Relaxed point defects in Ba3Zn5In2O11 (F-43m)

Each is one defect in a periodic cell, named by the atoms that it adds and removes. Nearby atoms may have rearranged, and its site needn't be the most stable one. Unless it was free, the lattice is the bulk crystal's, which may come from another functional.

Ba in place of one O atom (Ba13In8O43Zn20, charge +4), relaxed in r2SCAN:
84
Lattice="-6.6784 -6.6784 0 6.6784 -6.6784 0 0 0 13.3569" pbc="T T T"
O 2.234 -4.445 -0.001
O -6.629 -6.628 0.082
Zn -2.87 -2.871 0.216
Zn 1.08 -7.787 1.131
Zn -1.104 -5.598 1.127
O -0.002 -9.127 2.005
In -2.193 -8.874 2.032
O -2.443 -6.685 1.993
O 4.395 -8.956 2.071
O 2.226 -6.624 2.167
O 0.054 -4.449 2.163
In 2.233 -4.446 2.151
O -2.271 -11.064 2.328
O -4.383 -8.95 2.328
Ba 2.414 -10.916 2.65
Ba -0.208 -0.207 2.711
Zn 3.239 -7.821 3.296
Zn -1.148 -3.438 3.288
Zn 0.045 -9.375 3.885
Zn -2.716 -6.618 3.864
Ba 0.345 -6.325 4.102
O -0.045 -11.246 4.313
O -1.732 -8.398 4.306
O -4.58 -6.721 4.31
O 2.285 -4.394 4.439
O 1.977 -8.925 4.463
O 4.35 -6.773 4.468
O -2.259 -4.694 4.452
In 4.444 -4.654 4.481
O -0.095 -2.334 4.465
In 2.024 -2.234 4.479
Zn 1.086 -12.266 5.556
Zn 3.273 -10.082 5.649
Zn -1.175 -1.181 5.581
O -2.16 -11.121 6.593
O -4.442 -8.841 6.592
O -0.041 -0.043 6.618
O -4.519 -4.52 6.743
O -2.276 -2.279 6.699
Ba 2.761 -6.699 6.814
O 0.065 -6.611 6.763
Ba -0.018 -3.918 6.815
Ba 0.026 -9.372 6.945
Ba -2.694 -6.659 6.935
Zn 3.334 -3.346 7.711
Zn 5.587 -5.59 7.771
Zn 1.09 -1.094 7.77
O -2.126 -8.806 8.734
O 2.136 -4.544 8.77
O 0.014 -11.185 8.92
O 2.287 -8.93 8.946
O -4.503 -6.666 8.917
O 4.482 -6.742 8.904
In -4.496 -4.499 8.931
O -2.249 -4.393 8.946
In -2.213 -2.215 8.856
O -0.061 -2.199 8.904
Ba 0.049 -6.628 9.464
Zn -1.14 -10.017 9.979
Zn -3.337 -7.818 9.979
Zn 3.338 -5.588 9.998
Zn 1.095 -3.342 9.999
Ba -0.025 -0.027 10.599
O 0.016 -8.864 11.04
O -2.183 -6.664 11.041
In 2.167 -8.861 11.137
In -2.179 -4.512 11.137
O -4.414 -4.417 11.111
O 2.232 -6.701 11.153
O 4.568 -4.581 11.212
O -0.019 -4.447 11.154
O 2.1 -2.111 11.213
O -2.272 -2.273 11.542
Zn -1.084 -7.766 12.187
Zn 3.329 -3.351 12.161
Zn 1.096 -5.586 12.254
Ba -0.078 -10.609 13.102
Ba -3.929 -6.753 13.102
O 2.05 -8.987 13.325
O -2.224 -8.906 13.272
Ba 3.946 -6.5 13.283
O -2.303 -4.626 13.322
Ba 0.182 -2.732 13.282
O -0.011 -6.694 13.354

Ba in place of one In atom (Ba13In7O44Zn20, charge -1), relaxed in r2SCAN:
84
Lattice="-6.6784 -6.6784 0 6.6784 -6.6784 0 0 0 13.3569" pbc="T T T"
O -2.197 -8.877 0.036
O 2.265 -8.801 0.009
O -0.009 -6.691 0.001
Ba 3.961 -6.628 0.026
O -2.118 -4.414 0.01
Ba 0.056 -2.719 0.03
O 2.23 -4.452 0.068
Zn 1.101 -7.773 1.128
Zn -1.09 -5.579 1.128
Zn -3.314 -3.317 1.07
O -4.539 -4.541 2.106
O -2.089 -2.09 2.114
In -2.207 -8.887 2.195
O -0.041 -8.89 2.208
O -2.208 -6.721 2.207
O 2.21 -6.634 2.214
O 0.048 -4.471 2.216
In 2.203 -4.478 2.197
O 4.421 -4.442 2.23
O 2.238 -2.26 2.228
Ba -0.027 -0.026 2.712
Zn 1.075 -10.025 3.326
Zn 3.335 -7.763 3.318
Zn -3.344 -5.606 3.325
Zn -1.084 -3.346 3.317
Ba 0.018 -6.665 3.929
O -0.093 -11.176 4.381
O -2.27 -8.949 4.429
O -4.496 -6.774 4.379
O 2.21 -4.471 4.396
In 4.424 -4.513 4.446
In 2.166 -2.258 4.444
O 2.086 -8.759 4.515
O 4.453 -6.673 4.466
O -2.078 -4.596 4.515
O 0.007 -2.228 4.463
Zn -5.621 -5.624 5.449
Zn -3.316 -3.319 5.447
Zn -1.138 -1.142 5.568
O -4.476 -4.478 6.4
Ba -0.092 -9.468 6.608
Ba -2.786 -6.779 6.603
O 4.378 -4.508 6.593
O 2.171 -2.308 6.592
O -0.009 -0.013 6.645
Ba 2.7 -6.755 6.745
O -0.04 -6.72 6.65
Ba -0.073 -3.98 6.744
O -2.245 -2.249 6.711
Zn 5.5 -5.601 7.717
Zn 1.082 -1.183 7.716
Zn 3.317 -3.366 7.774
O -2.119 -8.805 8.747
O 2.106 -4.573 8.824
O -0.225 -11.126 8.858
O -4.435 -6.91 8.851
O 4.501 -6.705 8.919
Ba -4.45 -4.457 8.868
In -2.17 -2.171 8.91
O -0.024 -2.178 8.92
O 2.284 -8.532 8.972
O -1.848 -4.394 8.975
Ba 0.028 -6.655 9.428
Zn -1.172 -9.995 10.049
Zn -3.309 -7.854 10.047
Zn 3.35 -5.605 10.034
Zn 1.076 -3.33 10.034
Ba -0.015 -0.019 10.582
O 0.046 -8.893 11.134
O -2.209 -6.634 11.133
O -2.217 -2.218 11.129
In 2.241 -8.818 11.203
O 2.259 -6.666 11.239
In -2.135 -4.438 11.205
O 0.018 -4.42 11.243
O 4.551 -4.568 11.296
O 2.114 -2.127 11.294
O -4.374 -4.379 11.498
Zn -1.107 -7.79 12.234
Zn -3.331 -10.01 12.3
Zn 1.125 -5.558 12.307
Ba 0.079 -10.605 13.32
Ba -3.923 -6.599 13.318
O -6.661 -6.662 13.35

Zn in place of one O atom (Ba12In8O43Zn21, charge +2), loosely relaxed in r2SCAN:
84
Lattice="-6.6784 -6.6784 0 6.6784 -6.6784 0 0 0 13.3569" pbc="T T T"
O 0.002 -13.35 0.034
O 2.206 -4.477 0.008
Zn -3.302 -3.302 0.82
Zn 1.087 -7.8 1.069
Zn -1.119 -5.596 1.071
O -0.078 -8.903 2.14
O -2.218 -6.76 2.145
In -2.244 -8.927 2.153
O 2.177 -6.649 2.163
O 0.033 -4.509 2.167
In 2.198 -4.484 2.168
O 4.414 -4.466 2.249
O 2.216 -2.269 2.247
O -2.18 -2.185 2.211
Ba 6.624 -6.732 2.746
Zn -3.511 -3.524 3.162
Zn 3.331 -7.565 3.341
Zn -0.881 -3.351 3.341
Zn 0.826 -9.997 3.352
Zn -3.309 -5.865 3.365
Ba 0.006 -6.682 3.932
O -2.254 -8.931 4.385
O 2.219 -4.464 4.405
O -0.073 -11.191 4.468
O 2.208 -8.878 4.478
O -4.519 -6.756 4.466
O 4.477 -6.632 4.509
O -2.195 -4.478 4.481
In 4.44 -4.472 4.494
O 0.048 -2.205 4.508
In 2.206 -2.243 4.491
Zn -5.585 -5.586 5.57
Zn -1.103 -1.108 5.599
Zn -3.343 -3.344 5.801
O -0.014 -6.691 6.643
O 4.456 -4.466 6.65
O 2.214 -2.227 6.649
Ba -0.031 -9.432 6.743
Ba -2.754 -6.718 6.743
Ba 2.737 -6.669 6.74
O -4.5 -4.507 6.729
Ba 0.016 -3.944 6.735
O -2.189 -2.196 6.746
O 0.003 -0.003 6.693
Zn 5.557 -5.581 7.788
Zn 3.328 -3.354 7.784
Zn 1.102 -1.128 7.79
O -2.117 -8.797 8.771
O 2.103 -4.578 8.785
O 0.017 -11.159 8.896
O 2.243 -8.943 8.883
O -4.476 -6.666 8.897
O 4.46 -6.716 8.898
In -4.495 -4.499 8.895
O -2.259 -4.437 8.889
In -2.201 -2.2 8.903
O -0.036 -2.224 8.899
Ba 0.002 -6.679 9.419
Zn -1.117 -10.029 9.999
Zn -3.346 -7.798 10.003
Zn 3.333 -5.59 10.01
Zn 1.092 -3.349 10.012
Ba -0.015 -0.023 10.593
O 0.02 -8.896 11.102
In 2.186 -8.874 11.09
O -2.216 -6.66 11.107
O 2.205 -6.715 11.123
In -2.197 -4.494 11.098
O -0.036 -4.473 11.128
O -4.432 -4.431 11.107
O -2.263 -2.266 11.121
O 4.565 -4.58 11.242
O 2.103 -2.118 11.245
Zn -1.116 -7.797 12.21
Zn 1.097 -5.585 12.226
Zn 3.324 -3.359 12.227
Ba -0.056 -10.618 13.233
Ba -3.94 -6.739 13.237
O -2.227 -8.91 13.349
O 2.169 -8.887 13.263
O -0.015 -6.696 13.324
Ba 3.922 -6.643 13.27
O -2.208 -4.512 13.268
Ba 0.043 -2.755 13.279

Zn in place of one O atom (Ba12In8O43Zn21, charge +4), loosely relaxed in r2SCAN:
84
Lattice="-6.6784 -6.6784 0 6.6784 -6.6784 0 0 0 13.3569" pbc="T T T"
O -6.656 -6.661 0.064
Zn 3.562 -9.791 0.586
Zn 1.071 -7.774 1.042
Zn -1.093 -5.606 1.039
In -2.238 -8.943 2.128
O -0.047 -8.925 2.104
O -2.189 -6.754 2.129
O 2.168 -6.623 2.113
O 0.06 -4.503 2.099
In 2.233 -4.448 2.122
O 4.429 -8.925 2.165
O 2.223 -2.251 2.248
O 4.429 -4.476 2.273
Ba 6.586 -6.718 2.734
Zn 3.307 -7.442 3.308
Zn -0.748 -3.359 3.291
Zn -3.299 -3.334 3.369
Zn 0.604 -9.826 3.546
Zn -3.126 -6.098 3.545
Ba 0.094 -6.59 3.952
O -2.235 -8.906 4.361
O 2.164 -8.944 4.412
O -4.589 -6.734 4.418
O -2.237 -4.541 4.419
O 2.19 -4.468 4.375
O -0.077 -11.238 4.469
O 4.445 -6.65 4.522
In 4.404 -4.47 4.508
In 2.2 -2.252 4.483
O 0.023 -2.204 4.5
Zn 5.556 -7.793 5.604
Zn -5.612 -5.616 5.61
Zn -3.366 -3.373 5.962
O -0.007 -6.687 6.627
O 4.448 -4.47 6.644
O 2.21 -2.215 6.625
O -2.189 -2.207 6.749
O -0.025 -0.029 6.705
Ba -0.063 -9.429 6.838
Ba -2.745 -6.746 6.835
Ba 2.733 -6.666 6.805
O -4.53 -4.549 6.753
Ba 0.032 -3.94 6.78
Zn 5.547 -5.589 7.797
Zn 3.312 -3.35 7.774
Zn 1.096 -1.135 7.798
O -2.129 -8.801 8.761
O 2.1 -4.577 8.779
O 0.008 -11.168 8.904
O 2.251 -8.953 8.865
O -4.487 -6.675 8.909
O 4.461 -6.735 8.911
In -4.507 -4.513 8.931
O -2.269 -4.442 8.878
In -2.196 -2.214 8.939
O -0.043 -2.228 8.909
Ba -0.005 -6.667 9.433
Zn -1.136 -10.035 9.996
Zn -3.355 -7.814 10.008
Zn 3.331 -5.591 10.002
Zn 1.092 -3.355 10.012
Ba -0.006 -0.013 10.597
O 2.236 -11.11 11.12
O 0.015 -8.896 11.074
In 2.166 -8.878 11.068
O -2.226 -6.666 11.096
O 2.203 -6.725 11.11
In -2.214 -4.515 11.085
O -0.055 -4.47 11.127
O 4.565 -4.592 11.233
O -2.282 -2.284 11.189
O 2.096 -2.124 11.245
Zn -1.126 -7.814 12.184
Zn 1.099 -5.583 12.201
Zn 3.34 -3.356 12.194
Ba -0.055 -10.623 13.175
Ba -3.937 -6.772 13.212
Ba 3.948 -6.576 13.214
Ba 0.109 -2.732 13.22
O -2.22 -8.924 13.345
O 2.12 -8.906 13.272
O -0.02 -6.701 13.281
O -2.264 -4.58 13.29
O 2.218 -4.472 13.334

Zn in place of one O atom (Ba12In8O43Zn21, charge -2), loosely relaxed in r2SCAN:
84
Lattice="-6.6784 -6.6784 0 6.6784 -6.6784 0 0 0 13.3569" pbc="T T T"
O -0.08 -6.618 0.047
O 2.177 -4.428 0.001
Zn 3.472 -9.651 1.026
Zn 1.119 -7.754 1.102
Zn -1.2 -5.483 1.175
O 5.037 -8.269 1.558
O -0.175 -8.829 2.083
O 2.236 -6.59 2.141
In -2.308 -8.847 2.185
O -2.322 -6.663 2.237
O -0.058 -4.353 2.222
In 2.124 -4.45 2.165
O 4.363 -4.401 2.214
O 2.18 -2.234 2.231
Ba -6.585 -6.71 2.723
Zn 3.495 -7.794 3.06
Zn -1.283 -3.132 3.209
Zn 2.95 -10.121 3.281
Zn 0.654 -9.967 3.371
Zn -3.179 -5.681 3.711
Ba 0.062 -6.673 3.942
O -2.289 -9.023 4.408
O 4.426 -6.732 4.401
O 2.178 -4.508 4.404
O 0.01 -2.285 4.418
O -0.158 -11.279 4.497
In 4.383 -4.569 4.45
In 2.162 -2.304 4.504
O 1.672 -8.722 4.612
O -4.464 -6.879 4.575
O -1.714 -5.253 5.157
Zn -5.519 -5.592 5.543
Zn -1.135 -1.199 5.511
Zn -3.043 -3.749 5.561
Ba 0.056 -9.505 6.646
Ba 2.744 -6.915 6.602
O 4.385 -4.558 6.633
O -0.031 -0.046 6.617
O -4.447 -4.523 6.735
Ba 0.043 -4.075 6.685
O -2.193 -2.351 6.675
O 2.169 -2.328 6.671
Ba -2.702 -6.901 6.792
O 0.136 -6.865 6.863
Zn 5.551 -5.617 7.735
Zn 1.077 -1.146 7.732
Zn 3.306 -3.438 7.785
O -2.172 -8.863 8.816
O 2.071 -4.599 8.826
In -2.182 -2.257 8.838
O 0.014 -11.2 8.883
O 2.262 -8.957 8.895
O 4.457 -6.757 8.863
O -4.521 -6.695 8.902
In -4.465 -4.52 8.866
O -0.035 -2.232 8.884
O -2.238 -4.477 8.953
Ba 0.003 -6.659 9.44
Zn -1.083 -10.035 9.997
Zn -3.362 -7.791 10.02
Zn 3.342 -5.611 9.971
Zn 1.07 -3.352 10.016
Ba -0.001 -0.007 10.558
O 2.243 -11.081 11.077
O 0.011 -8.856 11.103
O 4.451 -8.901 11.061
In 2.221 -8.836 11.082
O 2.176 -6.67 11.107
O -2.249 -6.633 11.137
O -0.055 -4.467 11.148
O 4.545 -4.558 11.217
In -2.21 -4.443 11.164
O 2.081 -2.109 11.227
Zn -1.113 -7.75 12.242
Zn 3.316 -3.322 12.232
Zn 1.072 -5.576 12.266
O 0.172 -13.143 13.235
O 2.185 -8.767 13.196
Ba 0.018 -10.52 13.277
O -2.264 -8.851 13.345
Ba -3.911 -6.605 13.309
Ba 3.984 -6.518 13.293
O -2.282 -4.379 13.333
Ba 0.046 -2.673 13.296

Zn in place of one O atom (Ba12In8O43Zn21, charge -4), loosely relaxed in r2SCAN:
84
Lattice="-6.6784 -6.6784 0 6.6784 -6.6784 0 0 0 13.3569" pbc="T T T"
Ba 0.126 -10.522 0.027
Ba -3.82 -6.571 0.023
O 0.016 -6.7 0.068
Zn -2.953 -2.995 0.878
Zn 1.202 -7.84 1.191
Zn -1.123 -5.505 1.169
O -1.569 -1.602 1.408
In -2.23 -8.925 2.213
O -0.105 -8.885 2.198
O -2.171 -6.797 2.19
O 2.289 -6.633 2.203
In 2.183 -4.504 2.178
O 4.405 -4.458 2.23
O 0.047 -4.383 2.19
O 2.237 -2.276 2.217
Ba 6.639 -6.691 2.734
Zn 2.909 -10.425 2.847
Zn -1.367 -3.352 3.237
Zn 3.276 -8.05 3.287
Zn -3.15 -5.797 3.591
Zn 0.892 -9.776 3.673
Ba 0.032 -6.603 3.958
O -2.359 -9.022 4.443
O 4.347 -6.738 4.398
O 2.164 -4.499 4.436
O -0.072 -2.304 4.383
O -4.516 -6.868 4.544
In 4.365 -4.565 4.49
In 2.099 -2.299 4.475
O -0.201 -11.177 4.558
O -1.806 -5.139 5.038
O 1.449 -8.407 5.067
Zn -3.391 -3.463 5.311
Zn 1.124 -12.22 5.5
Zn 5.471 -7.871 5.49
O 6.627 -6.727 6.582
O -2.304 -2.306 6.645
Ba -2.758 -6.76 6.738
Ba 2.64 -6.791 6.661
O -4.483 -4.488 6.716
O 4.364 -4.544 6.67
Ba -0.114 -4.032 6.658
O 2.126 -2.307 6.659
Ba -0.097 -9.435 6.759
O -0.054 -6.693 6.976
Zn 5.554 -5.622 7.724
Zn 1.057 -1.12 7.724
Zn 3.265 -3.397 7.77
O -2.179 -8.862 8.821
O 2.079 -4.605 8.808
In -4.487 -4.494 8.84
In -2.221 -2.223 8.79
O 0.002 -11.223 8.909
O 2.218 -8.929 8.902
O -4.532 -6.683 8.905
O 4.465 -6.741 8.871
O -2.246 -4.457 8.897
O -0.056 -2.217 8.872
Ba 0.007 -6.677 9.48
Zn -1.096 -10.047 10.017
Zn -3.352 -7.769 10.016
Zn 3.34 -5.604 9.976
Zn 1.083 -3.341 9.973
Ba 0.001 -0.003 10.585
O -4.391 -4.41 11.047
O -2.214 -2.225 11
O 0.029 -8.909 11.128
In 2.237 -8.85 11.09
O -2.203 -6.663 11.131
O 2.202 -6.685 11.103
In -2.151 -4.452 11.08
O 0.015 -4.496 11.099
O 4.563 -4.592 11.209
O 2.114 -2.129 11.207
Zn -3.313 -10.017 12.226
Zn -1.074 -7.78 12.269
Zn 1.097 -5.603 12.282
O 2.267 -8.773 13.191
O -6.42 -6.437 13.238
O -2.058 -4.438 13.179
Ba 4.001 -6.531 13.329
O 2.236 -4.462 13.347
Ba 0.178 -2.685 13.322
O -2.206 -8.909 13.35

Zn in place of one O atom (Ba12In8O43Zn21, charge +3, atomic moments summing to 0.6 μB), loosely relaxed in r2SCAN:
84
Lattice="-6.6784 -6.6784 0 6.6784 -6.6784 0 0 0 13.3569" pbc="T T T"
O -6.665 -6.675 0.029
Zn -3.188 -3.188 0.691
Zn 1.086 -7.774 1.061
Zn -1.094 -5.592 1.059
In -2.249 -8.931 2.137
O -0.068 -8.892 2.13
O -2.206 -6.751 2.129
O 2.184 -6.639 2.154
O 0.042 -4.497 2.153
In 2.213 -4.467 2.154
O -2.237 -2.24 2.21
O 4.42 -4.465 2.258
O 2.215 -2.259 2.256
Ba 6.638 -6.717 2.738
Zn -3.511 -3.521 3.164
Zn 3.323 -7.55 3.335
Zn -0.867 -3.359 3.335
Zn 0.689 -9.899 3.471
Zn -3.212 -5.997 3.471
Ba 0.058 -6.62 3.931
O -2.249 -8.93 4.37
O 2.198 -8.937 4.425
O -2.252 -4.487 4.426
O 2.205 -4.475 4.397
O -0.077 -11.23 4.475
O -4.549 -6.759 4.471
O 4.465 -6.65 4.509
In 4.422 -4.482 4.496
In 2.199 -2.258 4.494
O 0.032 -2.216 4.507
Zn -5.591 -5.596 5.606
Zn -1.112 -1.116 5.604
Zn -3.351 -3.356 5.83
O -0.007 -6.693 6.613
O 4.457 -4.47 6.644
O 2.213 -2.228 6.643
O -4.507 -4.511 6.741
O -2.2 -2.204 6.742
O -0.011 -0.018 6.701
Ba -0.053 -9.433 6.812
Ba -2.748 -6.734 6.81
Ba 2.738 -6.66 6.777
Ba 0.02 -3.945 6.777
Zn 5.555 -5.583 7.792
Zn 3.327 -3.358 7.779
Zn 1.103 -1.131 7.794
O -2.121 -8.802 8.77
O 2.104 -4.578 8.783
O 0.015 -11.164 8.902
O 2.245 -8.942 8.879
O -4.482 -6.667 8.903
O 4.461 -6.722 8.902
In -4.497 -4.5 8.912
O -2.262 -4.436 8.88
In -2.202 -2.206 8.909
O -0.039 -2.222 8.903
Ba 0 -6.679 9.411
Zn -1.119 -10.031 10.003
Zn -3.348 -7.801 10.005
Zn 3.336 -5.589 10.008
Zn 1.095 -3.347 10.01
Ba -0.009 -0.011 10.58
O 0.021 -8.895 11.094
In 2.179 -8.878 11.083
O -2.214 -6.659 11.096
O 2.21 -6.719 11.12
In -2.198 -4.5 11.083
O -0.038 -4.471 11.122
O -4.43 -4.431 11.118
O -2.269 -2.27 11.142
O 4.566 -4.583 11.245
O 2.098 -2.113 11.247
Zn -1.118 -7.799 12.198
Zn 1.101 -5.581 12.213
Zn 3.331 -3.35 12.217
Ba -0.054 -10.609 13.223
Ba -3.923 -6.732 13.224
Ba 3.936 -6.59 13.25
O -2.225 -8.906 13.346
O 2.145 -8.889 13.269
O -0.013 -6.693 13.304
O -2.211 -4.535 13.269
Ba 0.088 -2.75 13.25
O 2.209 -4.471 13.354

Zn in place of one O atom (Ba12In8O43Zn21, charge -1, atomic moments summing to 0.7 μB), loosely relaxed in r2SCAN:
84
Lattice="-6.6784 -6.6784 0 6.6784 -6.6784 0 0 0 13.3569" pbc="T T T"
O -0.077 -6.618 0.021
O 2.16 -4.433 0.009
Zn 3.421 -9.772 1.029
Zn 1.098 -7.758 1.067
Zn -1.192 -5.508 1.159
O 4.854 -8.357 1.664
O -0.183 -8.821 2.072
O 2.205 -6.605 2.138
In -2.313 -8.858 2.167
O -2.331 -6.675 2.207
In 2.127 -4.452 2.174
O -0.062 -4.39 2.243
O 4.362 -4.412 2.218
O 2.173 -2.239 2.223
Ba 0.056 -0.064 2.723
Zn 3.473 -7.709 3.121
Zn 0.677 -10.024 3.252
Zn -1.265 -3.252 3.331
Zn 2.955 -10.085 3.355
Zn -3.118 -5.702 3.679
Ba 0.075 -6.703 3.954
O -2.285 -8.986 4.395
O 4.443 -6.7 4.44
O 2.195 -4.488 4.408
O 0.02 -2.277 4.441
O -0.131 -11.245 4.468
O 1.798 -8.748 4.494
O -4.472 -6.822 4.509
In 4.4 -4.534 4.451
In 2.172 -2.273 4.485
O -1.743 -5.206 5.104
Zn -5.52 -5.58 5.533
Zn -1.109 -1.171 5.536
Zn -3.009 -3.697 5.646
Ba 0.068 -9.484 6.632
Ba 2.757 -6.858 6.638
O 4.415 -4.522 6.628
O -0.008 -0.016 6.625
O -4.433 -4.509 6.717
Ba 0.087 -4.069 6.686
O -2.166 -2.308 6.706
O 2.188 -2.296 6.653
Ba -2.679 -6.893 6.786
O 0.135 -6.847 6.809
Zn 5.558 -5.6 7.743
Zn 1.085 -1.136 7.736
Zn 3.322 -3.413 7.781
O -2.162 -8.843 8.81
O 2.088 -4.59 8.814
O 0.024 -11.176 8.869
O 2.268 -8.956 8.899
O -4.505 -6.684 8.892
O 4.467 -6.741 8.871
In -4.463 -4.513 8.866
O -2.24 -4.469 8.933
In -2.178 -2.247 8.865
O -0.029 -2.225 8.878
Ba 0.005 -6.675 9.424
Zn -1.086 -10.029 9.987
Zn -3.365 -7.792 10.019
Zn 3.338 -5.608 9.986
Zn 1.073 -3.347 10.012
Ba 0.001 -0.008 10.574
O 2.235 -11.098 11.08
O 0.007 -8.86 11.108
In 2.206 -8.86 11.095
O 4.435 -8.915 11.083
O 2.179 -6.686 11.118
O -2.244 -6.638 11.126
In -2.216 -4.46 11.148
O -0.06 -4.455 11.14
O 4.543 -4.552 11.217
O 2.075 -2.105 11.232
Zn -1.126 -7.757 12.241
Zn 1.067 -5.565 12.248
Zn 3.298 -3.332 12.232
O 2.17 -8.825 13.226
O 0.115 -13.211 13.288
Ba -0.037 -10.54 13.262
O -2.278 -8.859 13.34
Ba -3.919 -6.628 13.298
Ba 3.971 -6.557 13.287
O -2.276 -4.408 13.321
Ba -0.002 -2.678 13.327

Zn in place of one O atom (Ba12In8O43Zn21, charge -3, atomic moments summing to 0.7 μB), relaxed in r2SCAN:
84
Lattice="-6.6784 -6.6784 0 6.6784 -6.6784 0 0 0 13.3569" pbc="T T T"
Ba 0.117 -10.531 0.003
O 0.032 -6.724 0.066
Zn -2.945 -3.084 0.848
Zn -1.11 -5.52 1.136
Zn 1.198 -7.846 1.196
O -1.505 -1.689 1.412
In -2.217 -8.928 2.206
O -0.076 -8.918 2.21
O -2.195 -6.78 2.168
In 2.19 -4.535 2.183
O 0.046 -4.381 2.155
O 2.257 -2.304 2.198
O 2.295 -6.691 2.252
O 4.413 -4.467 2.251
Ba 6.598 -6.607 2.731
Zn -3.698 -3.706 2.907
Zn -1.312 -3.091 2.991
Zn 3.105 -7.997 3.595
Zn -3.222 -5.863 3.553
Zn 0.9 -9.818 3.676
Ba -0.038 -6.527 3.956
O -0.092 -2.26 4.341
O -2.377 -8.98 4.431
O 2.153 -4.48 4.433
In 2.07 -2.281 4.439
O -4.594 -6.844 4.505
O 4.336 -6.689 4.474
In 4.359 -4.524 4.517
O -0.204 -11.138 4.602
O 1.486 -8.299 4.956
O -1.978 -5.123 5.008
Zn -3.3 -3.525 5.364
Zn 1.09 -12.229 5.544
Zn 5.474 -7.86 5.5
O 6.619 -6.736 6.612
Ba -0.138 -4.016 6.626
O 2.11 -2.315 6.638
O 2.177 -11.146 6.713
Ba -2.776 -6.798 6.745
Ba 2.642 -6.748 6.713
O 4.38 -4.508 6.683
O -2.293 -2.304 6.657
Ba -0.046 -9.395 6.75
O -0.083 -6.661 6.929
Zn 5.554 -5.603 7.733
Zn 1.049 -1.143 7.735
Zn 3.261 -3.382 7.776
O -2.164 -8.855 8.809
O 2.1 -4.624 8.806
In -4.486 -4.492 8.842
In -2.218 -2.221 8.804
O 0.01 -11.206 8.903
O 2.224 -8.925 8.911
O -4.535 -6.689 8.9
O 4.479 -6.738 8.885
O -2.252 -4.462 8.885
O -0.051 -2.248 8.877
Ba 0.026 -6.696 9.457
Zn -1.088 -10.037 10.012
Zn -3.35 -7.78 10.009
Zn 3.353 -5.61 10.004
Zn 1.105 -3.365 9.969
Ba -0.007 -0.011 10.592
O -4.388 -4.42 11.05
O -2.212 -2.247 11.016
O 0.046 -8.913 11.134
In 2.248 -8.87 11.115
O -2.189 -6.676 11.111
O 2.226 -6.712 11.126
In -2.141 -4.472 11.062
O 0.029 -4.524 11.089
O 4.589 -4.594 11.22
O 2.136 -2.15 11.207
Zn -3.299 -10.036 12.233
Zn -1.071 -7.782 12.259
Zn 1.109 -5.621 12.278
O 0.235 -13.12 13.233
O 2.286 -8.824 13.243
O -2.059 -4.483 13.153
Ba -3.837 -6.586 13.347
Ba 4.019 -6.601 13.347
Ba 0.222 -2.688 13.257
O -2.197 -8.912 13.354
O 2.265 -4.504 13.355

Zn in place of one In atom (Ba12In7O44Zn21, charge -1), loosely relaxed in r2SCAN:
84
Lattice="-6.6784 -6.6784 0 6.6784 -6.6784 0 0 0 13.3569" pbc="T T T"
O -2.222 -8.903 0.03
O -0.003 -6.687 0.008
O 2.203 -4.476 0.031
Zn 1.119 -7.799 1.107
Zn -1.113 -5.567 1.106
Zn -3.347 -3.354 1.064
O -4.566 -4.57 2.109
O -2.122 -2.124 2.099
In -2.209 -8.891 2.19
O -0.033 -8.898 2.207
O -2.215 -6.714 2.206
O 2.21 -6.648 2.211
O 0.032 -4.471 2.21
In 2.202 -4.477 2.205
O 4.431 -4.437 2.244
O 2.243 -2.247 2.245
Ba -6.67 -6.67 2.749
Zn 1.094 -10.015 3.343
Zn 3.345 -7.765 3.333
Zn -3.334 -5.589 3.342
Zn -1.085 -3.336 3.334
Ba -0.022 -6.707 3.947
O -2.244 -8.924 4.398
O 2.258 -4.423 4.429
In -2.186 -11.137 4.485
O -0.021 -11.143 4.468
In -4.456 -8.869 4.485
O -4.461 -6.705 4.466
O 4.477 -6.639 4.452
O 0.043 -2.205 4.451
O 2.122 -8.786 4.557
O -2.107 -4.56 4.557
Zn -5.546 -5.552 5.584
Zn -3.349 -3.35 5.599
Zn -1.1 -1.104 5.561
O -2.202 -11.138 6.649
O -4.457 -8.886 6.649
O -6.672 -6.678 6.664
O 0.026 -6.655 6.69
Ba 2.771 -6.669 6.689
O -4.458 -4.46 6.733
Ba 0.01 -3.912 6.688
O -2.206 -2.209 6.69
Ba 0.097 -9.444 6.784
Ba -2.762 -6.585 6.784
Zn -1.084 -12.24 7.792
Zn -3.32 -10.004 7.777
Zn -5.556 -7.769 7.793
O -2.105 -8.786 8.806
O 2.122 -4.557 8.795
O 0.052 -11.14 8.895
O 2.228 -8.907 8.897
O 4.475 -6.715 8.879
O -4.458 -6.63 8.894
Zn -4.487 -4.489 8.863
O -2.233 -4.452 8.896
In -2.24 -2.241 8.87
O -0.035 -2.208 8.878
Ba 0.004 -6.677 9.439
Zn -1.086 -10.037 10.013
Zn -3.354 -7.765 10.012
Zn 3.341 -5.609 10.012
Zn 1.071 -3.338 10.012
Ba -6.597 -6.6 10.555
In 2.177 -8.94 11.093
O 2.201 -6.726 11.137
O -4.461 -4.465 11.13
In -2.26 -4.502 11.09
O -0.045 -4.48 11.138
O -2.273 -2.276 11.101
O 0.013 -8.902 11.151
O -2.22 -6.668 11.153
O 4.557 -4.578 11.25
O 2.102 -2.122 11.249
Zn 1.101 -5.581 12.242
Zn -1.112 -7.795 12.253
Zn 3.329 -3.35 12.256
Ba 0.004 -10.608 13.347
O 2.204 -8.901 13.306
Ba -3.929 -6.678 13.349
Ba 3.918 -6.715 13.304
O -2.215 -4.48 13.304
Ba -0.031 -2.76 13.307
O -0.002 -0.005 13.354
